Relaxed structures: amorphous SiO2/HfO2 with an oxide layer of 75% Yb and 25% Nb

Each slab has the added oxide between SiO2 below and HfO2 above. Learned potentials melted, quenched and relaxed it. DFT then relaxed only its middle, for up to 12 steps.

A slab (Hf24Nb2O110Si24Yb6), relaxed in r2SCAN:
166
Lattice="10.5 0 0 0 10.5 0 0 0 29" pbc="T T F"
O 3.967 4.629 5.134
O 3.258 1.998 5.37
O 1.226 3.705 5.426
O 4.621 7.228 5.467
Si 2.859 3.557 5.729
O 6.643 5.344 5.797
Si 5.016 5.669 5.881
O 6.356 9.007 6.132
O 9.648 1.973 6.198
O 9.304 4.615 6.177
O 8.404 7.239 6.235
O 3.869 9.921 6.186
Si 10.417 3.417 6.408
Si 4.815 8.59 6.401
O 8.76 9.915 6.359
Si 3.644 0.997 6.616
Si 8.084 5.656 6.562
Si 7.81 8.662 6.764
Si 8.967 0.831 7.146
O 5.014 1.647 7.205
O 2.965 3.715 7.341
O 4.716 5.544 7.459
O 7.546 1.38 7.705
O 2.458 1.23 7.758
O 0.539 3.223 7.927
O 4.599 8.04 7.931
O 2.336 6.853 8.115
O 8.011 5.58 8.191
Si 2.073 2.758 8.293
O 9.85 0.458 8.441
Si 6.07 1.26 8.352
Si 3.93 6.607 8.357
O 7.625 8.585 8.397
O 5.637 10.237 8.72
O 10.43 6.488 8.915
O 0.984 8.976 9.006
Si 1.234 7.395 9.165
Si 8.94 6.049 9.475
Si 6.454 9.079 9.512
Si 0.177 10.221 9.624
O 5.97 2.168 9.691
O 2.494 3.05 9.805
O 4.045 6.001 9.847
O 8.547 7.289 10.449
O 7.538 9.949 10.44
O 1.025 0.814 10.494
O 8.922 4.774 10.504
O 5.79 8.078 10.498
O 1.822 7.173 10.676
O 9.951 9.495 10.891
Si 8.516 8.811 11.014
Si 3.106 6.293 11.109
Si 5.842 2.352 11.273
Si 2.869 3.367 11.332
O 9.757 2.496 11.395
O 4.442 3.099 11.622
Si 8.715 3.7 11.684
O 2.562 4.896 11.722
Si 0.541 1.6 11.84
O 7.158 3.141 11.832
O 5.687 0.941 12.142
O 1.834 2.529 12.278
O 3.946 6.989 12.265
O 8.184 8.612 12.602
O 6.845 5.994 12.699
O 0.158 0.849 13.217
O 9.061 4.225 13.213
Si 7.26 7.438 13.167
O 3.728 9.393 13.395
Si 4.211 7.855 13.53
Nb 5.128 0.161 13.771
O 5.858 8.166 13.798
O 4.072 1.482 14.375
Yb 7.325 4.947 14.437
O 8.091 7.105 14.611
O 6.887 0.542 14.684
Yb 10.437 3.875 14.85
O 3.5 7.092 14.754
O 0.983 5.817 15.042
Yb 9.981 0.317 15.051
O 8.938 2.144 15.474
O 6.07 3.47 15.475
Si 2.284 6.594 15.679
O 5.878 6.018 15.915
O 1.424 0.164 16.043
Nb 6.991 1.879 16.018
O 8.97 4.898 15.973
Yb 6.733 8.034 16.038
O 5.128 9.49 15.975
O 1.595 3.248 16.127
Yb 2.997 1.677 16.19
Yb 9.826 7.081 16.159
O 8.905 9.276 16.212
O 1.486 7.903 16.259
O 3.006 5.647 16.842
O 5.274 1.348 16.922
Hf 5.212 4.755 17.194
O 7.921 6.708 17.552
Hf 1.629 9.455 17.637
O 7.73 1.08 17.677
O 3.629 3.344 17.823
O 0.128 5.76 17.795
O 6.947 3.707 17.899
Hf 1.685 4.282 17.924
O 3.493 8.512 17.936
Hf 4.988 9.955 17.896
O 10.321 3.314 18.028
Hf 8.772 4.71 18.091
O 10.363 8.342 18.062
O 6.832 8.958 18.074
O 3.065 0.545 18.168
Hf 8.825 9.816 18.32
O 0.191 0.318 18.402
O 5.268 6.073 18.748
Hf 3.767 2.057 19.439
Hf 7.004 2.05 19.412
O 2 5.829 19.436
Hf 3.57 7.196 19.432
Hf 7.072 7.282 19.364
O 5.388 0.754 19.484
Hf 10.278 1.939 19.48
Hf 0.168 6.964 19.487
O 1.778 2.905 19.711
O 8.806 5.943 19.709
O 8.633 0.738 19.84
O 8.676 3.279 19.878
O 1.763 8.412 19.857
O 5.234 8.361 19.943
O 8.669 8.512 19.91
O 5.3 3.242 19.952
O 0.007 2.046 21.537
O 3.512 2.047 21.541
O 7.009 2.049 21.54
O 0.01 7.296 21.537
O 3.512 7.297 21.54
O 7.005 7.297 21.542
O 0.011 4.572 21.732
O 3.513 4.574 21.733
O 7.006 4.575 21.734
O 0.01 9.824 21.732
O 3.512 9.823 21.733
O 7.008 9.825 21.731
Hf 1.762 3.458 22.02
Hf 5.259 3.457 22.024
Hf 8.759 3.458 22.021
Hf 1.76 8.709 22.018
Hf 5.26 8.707 22.022
Hf 8.759 8.709 22.021
Hf 0.011 0.796 23.121
Hf 3.512 0.793 23.124
Hf 7.011 0.794 23.124
Hf 0.011 6.044 23.12
Hf 3.512 6.043 23.123
Hf 7.009 6.043 23.125
O 1.756 2.089 23.494
O 5.264 2.087 23.5
O 8.762 2.088 23.496
O 1.763 4.896 23.547
O 8.759 4.894 23.547
O 1.757 7.338 23.49
O 5.26 7.336 23.498
O 8.762 7.335 23.491
O 1.763 10.148 23.545
O 8.759 10.146 23.547
O 5.258 4.893 23.555
O 5.261 10.145 23.551

A slab (Hf24Nb2O110Si24Yb6), relaxed in r2SCAN:
166
Lattice="10.5 0 0 0 10.5 0 0 0 30" pbc="T T F"
O 2.502 4.258 5.369
O 5.231 5.897 5.591
O 10.445 3.09 5.788
Si 3.899 4.96 6.019
O 7.493 2.953 6.213
O 7.966 6.501 6.248
O 4.702 3.563 6.346
Si 1.437 3.488 6.382
Si 9.06 3.06 6.728
Si 6.396 6.218 6.735
O 0.376 6.528 6.761
O 2.119 2.193 7.046
O 3.147 6.063 6.992
Si 6.14 3.351 7.096
Si 9.309 6.097 7.131
O 9.16 4.525 7.372
O 5.918 7.503 7.591
O 1.319 4.409 7.742
O 6.425 4.864 7.673
Si 1.668 5.991 7.682
O 9.197 1.808 7.761
O 5.834 2.175 8.165
O 5.696 10.062 8.33
O 3.481 0.656 8.411
Si 2.323 1.757 8.599
O 9.209 6.753 8.579
Si 5.029 0.92 8.83
Si 6.169 8.598 8.751
O 7.749 8.847 8.942
O 0.892 1.212 9.12
Si 9.854 1.72 9.244
O 1.892 6.64 9.161
Si 8.849 7.871 9.624
O 2.912 2.806 9.696
O 9.112 0.499 10.013
O 10.338 8.324 10.101
O 5.619 7.987 10.185
O 9.755 3.002 10.264
O 4.987 1.348 10.417
Si 1.042 7.221 10.473
O 8.002 7.049 10.754
Si 3.766 2.282 10.997
O 0.174 5.935 11.066
Si 6.462 7.059 11.223
O 5.991 5.533 11.384
Si 9.33 0.253 11.598
O 1.919 7.741 11.683
O 4.222 3.607 11.788
O 2.854 1.319 11.919
Si 9.722 2.935 11.913
O 8.498 9.42 11.938
O 0.396 0.101 12.003
O 8.8 1.642 12.313
O 0.699 2.617 12.533
Si 4.945 4.874 12.462
Si 10.062 5.769 12.535
O 9.215 4.351 12.553
Si 1.438 1.157 12.694
O 6.626 7.756 12.77
O 4.113 6.15 12.968
O 9.1 6.972 13.1
Si 8.2 8.312 13.068
Yb 2.256 7.111 13.659
O 5.729 4.29 13.76
O 0.607 5.64 13.766
O 1.753 0.604 14.177
O 3.724 8.7 14.383
O 8.338 9.083 14.447
Yb 5.297 7.251 14.644
O 7.911 3.479 15.119
Si 6.471 4.207 15.189
O 1.213 8.256 15.184
Yb 9.638 4.73 15.322
Nb 2.77 9.992 15.437
O 0.411 3.112 15.454
O 3.633 6.199 15.493
O 6.787 5.772 15.618
O 4.227 0.509 15.847
O 7.156 0.532 15.911
Si 7.665 9.552 15.867
O 6.457 8.431 16.012
O 5.681 3.308 16.311
O 9.691 6.45 16.674
O 2.025 1.397 16.893
Yb 7.62 2.218 17.005
Si 3.464 5.693 16.99
Hf 0.748 7.735 17.02
O 8.752 9.053 17.036
Yb 3.948 2.24 17.138
Nb 0.397 2.261 17.087
O 9.481 1.066 17.218
O 2.761 4.202 17.225
Yb 7.655 7.073 17.239
O 2.29 9.32 17.212
O 9.278 3.795 17.355
O 2.215 6.509 17.723
O 4.899 5.751 17.803
O 0.351 8.674 18.739
O 4.049 0.74 18.843
O 7.309 0.706 18.838
O 0.634 3.112 18.942
O 6.998 8.492 18.853
O 7.199 3.429 19.002
O 4.114 8.684 19.048
Hf 9.298 10.016 19.03
O 0.582 0.535 19.125
O 4.133 3.322 19.09
Hf 9.293 4.558 19.206
O 7.923 6.041 19.208
Hf 2.049 4.691 19.253
Hf 2.231 9.796 19.26
Hf 5.668 10.009 19.345
Hf 5.577 4.754 19.469
O 0.368 5.628 19.545
O 3.479 5.696 20.108
O 9.177 1.048 20.546
Hf 0.572 1.915 20.637
Hf 3.981 2.037 20.622
Hf 7.422 2.075 20.553
Hf 4.03 7.495 20.641
Hf 7.429 7.558 20.565
O 5.804 6.298 20.698
O 2.33 0.868 20.769
O 5.712 0.935 20.822
O 8.924 8.886 20.76
O 9.165 3.547 20.943
O 2.382 8.681 20.946
O 2.166 3.445 20.973
O 5.698 3.484 21.096
O 5.759 8.812 21.058
O 0.471 2.337 22.682
O 3.968 2.337 22.682
O 7.47 2.339 22.681
O 0.472 7.587 22.684
O 3.969 7.587 22.685
O 7.473 7.588 22.684
O 0.476 4.864 22.878
O 3.975 4.863 22.878
O 7.476 4.865 22.876
O 0.475 10.113 22.878
O 3.974 10.113 22.878
O 7.475 10.114 22.875
Hf 2.225 3.748 23.168
Hf 5.725 3.75 23.165
Hf 9.225 3.751 23.166
Hf 2.224 8.999 23.169
Hf 5.724 9.001 23.167
Hf 9.224 9 23.168
Hf 0.475 1.086 24.266
Hf 3.975 1.086 24.266
Hf 7.475 1.086 24.264
Hf 0.477 6.335 24.268
Hf 3.977 6.333 24.268
Hf 7.476 6.335 24.267
O 2.221 2.378 24.641
O 5.722 2.38 24.637
O 9.222 2.38 24.637
O 2.222 7.628 24.643
O 5.722 7.629 24.64
O 9.225 7.63 24.641
O 2.228 5.187 24.693
O 5.727 5.188 24.692
O 9.226 5.188 24.691
O 2.225 10.437 24.692
O 5.726 10.438 24.691
O 9.225 10.438 24.691

A slab (Hf24Nb2O110Si24Yb6), relaxed in r2SCAN:
166
Lattice="10.5 0 0 0 10.5 0 0 0 29" pbc="T T F"
O 4.016 4.548 5.276
O 9.2 5.596 5.347
O 1.372 5.433 5.395
O 5.059 8.904 5.356
O 6.581 5.103 5.482
O 3.246 7.139 5.455
O 7.426 7.683 5.521
O 5.934 2.507 5.639
O 7.062 10.428 5.594
O 8.515 2.015 5.742
O 2.529 9.743 5.734
O 0.161 3.307 5.915
Si 5.436 4.038 5.947
Si 2.9 5.617 5.863
Si 7.759 6.128 5.93
O 0.315 0.647 6.045
Si 3.629 8.592 6.027
Si 6.535 8.962 6.022
Si 0.003 4.905 6.069
Si 7.073 1.446 6.173
Si 9.963 1.967 6.445
Si 1.467 10.311 6.818
O 2.956 5.472 7.488
O 7.894 6.068 7.541
O 0.84 8.974 7.537
O 5.168 4.098 7.562
O 10.377 5.223 7.667
O 3.792 8.636 7.663
O 6.391 8.9 7.661
O 7.075 1.338 7.792
O 2.117 0.875 7.892
O 5.305 6.587 8.022
O 9.82 1.981 8.065
O 9.05 9.877 8.143
Si 4.356 5.309 8.286
O 4.625 1.343 8.371
Si 5.158 8.145 8.404
Si 9.157 5.873 8.52
Si 10.193 8.81 8.637
Si 8.83 0.871 8.74
O 9.62 7.357 8.97
Si 3.125 1.147 9.156
Si 6.013 1.596 9.163
O 6.58 3.022 9.615
O 8.681 4.834 9.651
O 4.056 5.426 9.833
O 2.95 2.515 10.041
O 5.234 8.505 9.959
O 0.373 9.275 10.04
O 2.877 10.308 10.097
O 6.006 0.497 10.327
O 8.717 0.83 10.271
Si 7.513 4.062 10.507
O 2.485 7.636 10.646
Si 1.907 9.172 10.792
Si 3.252 6.199 11.043
Si 5.96 9.51 11.047
O 6.572 5.158 11.158
O 2.18 4.982 11.296
Si 2.532 3.37 11.443
O 7.422 9.018 11.421
O 8.23 3.123 11.581
Yb 9.338 9.766 11.799
O 1.283 2.633 12.067
O 4.335 6.487 12.195
O 1.321 9.568 12.226
O 4.973 9.547 12.366
O 3.768 3.327 12.525
O 9.471 1.066 12.894
Si 8.33 2.251 12.915
Hf 6.147 5.915 12.92
O 8.094 6.233 13.303
O 7.001 1.656 13.53
O 9.513 8.667 13.659
Yb 0.589 2.078 13.872
O 9.159 3.303 13.9
O 5.62 4.404 14.044
Si 4.087 3.825 14.062
O 2.916 8.016 14.064
Nb 4.633 8.777 14.115
O 5.972 7.552 14.211
Yb 1.02 8.989 14.282
O 3.043 4.922 14.627
O 0.542 6.662 14.585
Nb 9.115 6.973 14.694
O 1.51 0.492 14.872
O 4.134 2.502 15.033
O 4.838 10.312 15.269
Yb 6.122 1.717 15.394
Si 9.202 3.702 15.505
O 8.974 5.257 15.699
Hf 2.376 6.479 15.714
O 0.211 3.138 15.827
Yb 3.08 0.906 16.137
O 8.008 2.765 16.117
O 8.339 7.897 16.189
O 3.948 7.576 16.346
O 1.292 8.238 16.322
O 2.158 5.331 17.431
O 6.258 1.43 17.533
O 2.601 2.111 17.745
O 6.106 4.304 17.822
O 2.72 10.007 17.825
Yb 0.989 3.446 17.856
O 9.59 9.869 17.887
O 6.106 9.189 17.998
Hf 7.527 3.037 18.101
O 9.371 4.055 18.055
Hf 8.034 8.412 18.11
Hf 4.178 8.467 18.133
Hf 0.826 8.682 18.159
O 9.959 7.288 18.597
O 7.573 6.682 19.006
O 4.596 6.764 19.017
O 2.319 7.64 18.98
Hf 6.036 0.404 19.339
O 0.63 1.814 19.325
Hf 2.669 0.855 19.414
Hf 5.97 5.411 19.408
Hf 9.365 5.542 19.398
Hf 2.723 5.746 19.388
Hf 9.613 0.552 19.541
O 7.882 1.608 19.487
O 4.464 1.577 19.612
O 0.852 4.775 19.762
O 7.729 4.312 19.939
O 4.2 4.467 19.944
O 4.315 9.613 19.89
O 7.887 9.579 19.892
O 0.819 9.787 19.921
O 2.55 0.36 21.546
O 6.052 0.359 21.543
O 9.549 0.359 21.548
O 2.551 5.607 21.534
O 6.053 5.609 21.533
O 9.551 5.607 21.533
O 2.551 3.079 21.733
O 6.048 3.08 21.734
O 9.549 3.08 21.735
O 2.551 8.334 21.738
O 6.049 8.332 21.737
O 9.55 8.332 21.738
Hf 0.8 4.194 22.015
Hf 4.3 4.193 22.017
Hf 7.799 4.194 22.016
Hf 0.8 9.447 22.03
Hf 4.301 9.445 22.028
Hf 7.8 9.446 22.029
Hf 2.55 1.61 23.128
Hf 6.049 1.608 23.127
Hf 9.549 1.612 23.129
Hf 2.55 6.855 23.12
Hf 6.049 6.855 23.12
Hf 9.549 6.854 23.12
O 0.801 0.314 23.505
O 4.304 0.311 23.502
O 7.798 0.313 23.504
O 0.8 2.755 23.545
O 4.298 2.753 23.548
O 7.798 2.755 23.546
O 0.8 5.559 23.49
O 4.301 5.559 23.49
O 7.802 5.56 23.49
O 0.8 8 23.549
O 4.298 7.999 23.55
O 7.798 8 23.549

A slab (Hf24Nb2O110Si24Yb6), relaxed in r2SCAN:
166
Lattice="10.5 0 0 0 10.5 0 0 0 29" pbc="T T F"
O 4.233 2.712 5.138
O 6.726 3.791 5.068
O 1.91 1.123 5.527
O 9.252 4.657 5.564
O 4.84 5.424 5.732
Si 5.255 3.833 5.753
O 0.233 6.815 5.881
O 0.331 9.541 5.903
Si 3.357 1.663 6.054
Si 7.985 3.82 6.096
O 4.16 0.255 6.282
O 8.288 2.269 6.415
O 8.543 8.26 6.357
Si 10.364 5.351 6.52
Si 10.164 8.204 6.516
Si 1.011 0.326 6.629
O 1.026 4.237 6.662
O 6.202 9.382 6.756
O 4.175 7.852 6.888
Si 4.406 6.244 7.098
Si 4.647 9.438 7.135
O 10.489 1.35 7.334
O 2.946 2.609 7.335
O 5.408 3.419 7.35
Si 7.622 9.087 7.41
O 7.623 4.59 7.486
O 3.037 5.492 7.488
Si 8.918 1.454 7.653
Si 2.288 4.052 7.664
O 8.337 10.475 7.746
O 1.908 10.267 7.853
O 9.9 5.67 8.052
O 10.433 8.205 8.13
Si 6.268 4.406 8.339
O 5.475 5.844 8.306
O 4.267 9.809 8.676
O 7.386 8.302 8.795
O 8.599 2.178 9.05
Si 10.288 6.881 9.058
O 1.942 4.118 9.254
O 6.469 3.683 9.738
O 1.275 6.652 9.718
Yb 1.707 9.205 9.741
O 9.088 7.021 10.167
Si 7.612 2.609 10.254
Si 2.191 5.323 10.311
Si 7.617 7.768 10.285
Si 4.232 9.79 10.305
O 3.868 8.185 10.381
O 6.9 1.155 10.488
O 3.762 5.709 10.47
O 2.93 0.074 10.75
O 6.272 6.947 10.712
Si 4.649 6.928 11.126
O 7.785 9.123 11.169
O 8.216 3.292 11.536
O 5.319 10.015 11.503
Si 6.912 10.434 11.521
O 1.635 4.863 11.727
O 1.242 8.557 11.718
O 4.481 7.059 12.689
O 7.232 0.455 12.978
O 9.751 7.556 13.112
Si 0.825 7.889 13.09
Yb 7.609 4.352 13.227
O 10.323 0.364 13.44
Si 1.769 4.85 13.364
O 7.191 6.479 13.421
O 1.615 6.519 13.637
Yb 4.156 0.185 13.741
O 0.547 3.788 13.728
O 3.26 4.38 13.814
O 4.723 2.098 14.096
Nb 8.631 0.651 14.325
O 8.241 2.539 14.316
O 5.804 4.462 14.5
O 9.099 5.208 14.535
O 1.124 8.788 14.49
O 2.311 0.535 14.604
Yb 5.238 6.801 14.609
Nb 8.549 7.221 14.604
Si 4.412 3.567 14.686
O 8.22 9.195 14.669
Si 0.843 10.443 14.685
O 5.244 9.285 14.857
Si 10.379 4.346 15.141
O 1.227 5.067 15.625
O 10.246 0.319 15.874
O 6.943 7.323 15.865
O 7.453 0.723 15.963
Yb 1.598 7.012 16.085
O 9.8 7.271 16.115
Hf 6.726 9.301 16.22
Yb 7.45 2.797 16.334
O 4.12 3.616 16.26
O 9.643 3.565 16.345
O 3.792 7.098 16.293
O 8.332 9.147 17.723
O 6.051 2.418 17.887
O 0.79 6.127 17.939
O 5.685 8.909 17.913
O 8.543 2.093 18.022
O 5.936 5.554 17.997
O 0.471 9.068 18.006
Hf 9.733 0.315 18.176
O 0.517 1.994 18.158
Hf 4.636 3.842 18.197
O 8.74 5.505 18.171
Hf 4.587 7.13 18.208
Hf 9.595 7.397 18.228
Hf 9.772 3.731 18.442
O 3.442 5.449 18.578
O 2.822 0.196 19.236
O 3.274 3.011 19.248
O 2.936 7.685 19.265
O 8.266 0.268 19.616
Hf 1.851 1.845 19.618
Hf 7.055 1.998 19.602
Hf 7.2 5.545 19.603
Hf 1.798 5.821 19.587
Hf 1.695 9.179 19.624
Hf 6.95 9.166 19.555
O 8.157 7.438 19.674
O 8.307 3.74 19.859
O 0.655 4.027 19.928
O 0.323 0.269 20.046
O 5.767 3.886 20.049
O 5.665 7.311 20.026
O 5.822 0.366 20.09
O 0.404 7.371 20.072
O 1.626 2.117 21.694
O 6.875 2.119 21.693
O 1.623 5.607 21.695
O 6.874 5.609 21.695
O 1.621 9.108 21.691
O 6.871 9.113 21.69
O 4.348 2.11 21.894
O 9.597 2.111 21.888
O 4.346 5.607 21.895
O 9.596 5.61 21.891
O 4.343 9.105 21.888
O 9.595 9.111 21.882
Hf 0.209 0.361 22.174
Hf 5.457 0.357 22.175
Hf 0.212 3.86 22.178
Hf 5.462 3.859 22.182
Hf 0.208 7.36 22.174
Hf 5.457 7.357 22.178
Hf 2.873 2.107 23.281
Hf 8.124 2.109 23.278
Hf 2.872 5.605 23.283
Hf 8.123 5.61 23.28
Hf 2.871 9.103 23.279
Hf 8.123 9.109 23.274
O 1.575 0.361 23.648
O 6.826 0.363 23.647
O 6.827 7.364 23.649
O 4.016 0.352 23.701
O 9.268 0.357 23.699
O 1.579 3.86 23.656
O 4.021 3.855 23.707
O 6.83 3.862 23.657
O 9.271 3.858 23.701
O 1.575 7.357 23.651
O 4.016 7.357 23.706
O 9.268 7.363 23.7

A slab (Hf24Nb2O110Si24Yb6), relaxed in r2SCAN:
166
Lattice="10.5 0 0 0 10.5 0 0 0 30" pbc="T T F"
O 2.177 1.953 5.346
O 4.917 3.121 5.608
O 10.025 1.533 5.764
O 7.594 2.522 5.86
O 1.139 9.95 5.865
O 7.888 10.375 5.993
Si 1.027 1.058 6.124
Si 3.613 2.255 6.119
O 4.228 0.771 6.292
Si 8.544 1.323 6.408
Si 6.32 3.353 6.445
O 7.317 7.693 6.39
O 6.665 4.953 6.452
O 0.892 7.412 6.604
O 9.104 5.886 6.725
O 3.289 8.769 6.744
O 0.946 4.78 6.946
Si 1.653 8.799 6.913
Si 7.544 6.204 7.032
Si 7.343 9.203 6.993
Si 0.102 6.146 7.254
Si 4.272 9.977 7.262
O 3.107 3.1 7.419
O 5.803 9.532 7.384
O 1.308 1.248 7.729
O 6.145 2.661 7.923
Si 2.081 4.221 7.954
O 8.712 1.345 8.053
O 3.034 5.487 8.309
O 8.376 9.32 8.273
O 1.35 9.315 8.454
O 3.615 0.023 8.647
O 7.179 6.339 8.611
Si 2.012 0.276 8.841
O 10.498 6.438 8.834
Si 8.544 0.18 9.177
Si 5.707 3.034 9.468
O 1.614 3.707 9.493
O 4.898 4.445 9.62
Si 4.014 5.795 9.606
O 5.136 7.029 9.814
O 9.871 0.107 10.093
O 7.287 0.456 10.147
O 4.803 1.895 10.093
Si 6.754 6.73 10.102
Si 9.612 6.537 10.227
O 7.139 3.263 10.252
O 1.878 0.692 10.381
O 8.247 7.474 10.434
O 9.143 5.005 10.596
O 2.919 6.095 10.76
Si 1.424 3.424 11.087
Si 0.378 0.785 11.15
Si 7.774 4.377 11.237
O 0.291 7.037 11.216
O 0.151 2.403 11.262
O 6.722 5.624 11.284
Si 7.013 0.604 11.743
Yb 3.92 1.081 11.747
Si 1.648 6.307 11.74
O 1.164 4.743 12.044
O 2.55 2.69 12.083
O 6.233 9.743 12.177
O 0.633 0.018 12.505
O 5.962 1.688 12.48
O 8.354 0.977 12.558
O 7.975 3.787 12.724
O 2.135 7.202 12.957
O 3.328 9.986 13.108
Nb 7.184 2.564 14.022
Yb 9.657 10.442 13.973
O 5.809 7.488 14.104
Nb 2.238 8.788 14.1
Hf 6.289 9.358 14.129
Yb 1.629 2.976 14.167
O 8.217 8.838 14.227
O 5.649 3.354 14.642
O 0.353 8.574 14.602
O 10.457 1.811 14.868
O 2.498 4.669 15.021
O 7.523 0.836 15.062
O 4.892 0.02 15.26
O 3.225 2.155 15.31
O 3.169 7.831 15.331
O 8.319 3.293 15.445
Si 6.234 7.02 15.609
O 7.786 6.457 15.733
Hf 9.214 7.993 15.826
Si 3.501 0.653 15.918
O 2.148 10.252 15.855
Hf 4.258 4.134 15.977
O 5.211 5.889 16.107
O 10.403 6.32 16.066
O 9.668 10.044 16.216
O 6.474 8.55 16.283
Yb 2.004 6.387 16.36
Hf 9.19 1.589 16.504
Yb 9.035 4.851 16.641
Yb 6.12 0.042 17.136
O 4.083 0.821 17.44
O 10.232 3.152 17.456
O 7.373 1.732 17.605
O 2.966 4.935 17.562
O 5.087 3.491 17.655
Hf 0.622 9.655 17.834
O 9.354 8.135 17.933
O 1.801 7.935 17.963
O 7.506 4.955 18.128
O 9.853 0.717 18.288
O 1.796 0.537 18.739
O 5.911 7.368 18.781
Hf 6.899 3.076 18.957
Si 6.666 5.986 19.102
Hf 0.281 2.171 19.209
Hf 3.792 4.211 19.187
O 5.549 10.288 19.172
Hf 3.685 0.631 19.492
O 2.254 2.869 19.625
O 8.86 2.754 19.701
O 5.622 4.94 19.721
O 5.194 2.379 19.823
O 0.411 9.1 19.868
Hf 2.025 7.729 19.983
Hf 9.23 7.995 19.997
O 3.288 6.096 20.209
O 3.542 9.157 20.193
O 7.736 6.363 20.267
O 0.28 6.558 20.333
Hf 5.73 8.676 20.282
O 7.61 9.062 20.419
O 7.255 3.949 21.227
O 0.273 3.95 21.218
O 3.613 1.297 21.449
O 0.288 1.522 21.374
O 3.784 3.892 21.388
O 7.233 1.55 21.576
Hf 8.983 2.96 21.738
Hf 5.579 2.944 21.797
Hf 1.985 2.992 21.772
O 2.007 7.368 22.064
O 5.509 7.368 22.058
O 9.021 7.364 22.063
Hf 0.279 5.831 22.262
Hf 3.779 5.834 22.261
Hf 7.283 5.832 22.26
O 2.012 9.939 22.74
O 5.517 9.94 22.729
O 9.012 9.935 22.743
O 2.028 4.845 22.759
O 5.529 4.848 22.758
O 9.027 4.841 22.768
Hf 0.258 0.537 23.288
Hf 3.759 0.54 23.278
Hf 7.26 0.539 23.289
O 2.017 1.875 23.443
O 5.516 1.875 23.445
O 9.018 1.871 23.461
Hf 2.014 8.271 23.869
Hf 5.515 8.276 23.864
Hf 9.018 8.267 23.871
O 0.269 7.016 24.008
O 3.768 7.02 24.001
O 7.268 7.022 23.998
O 0.264 9.457 24.589
O 3.77 9.462 24.581
O 7.258 9.46 24.589
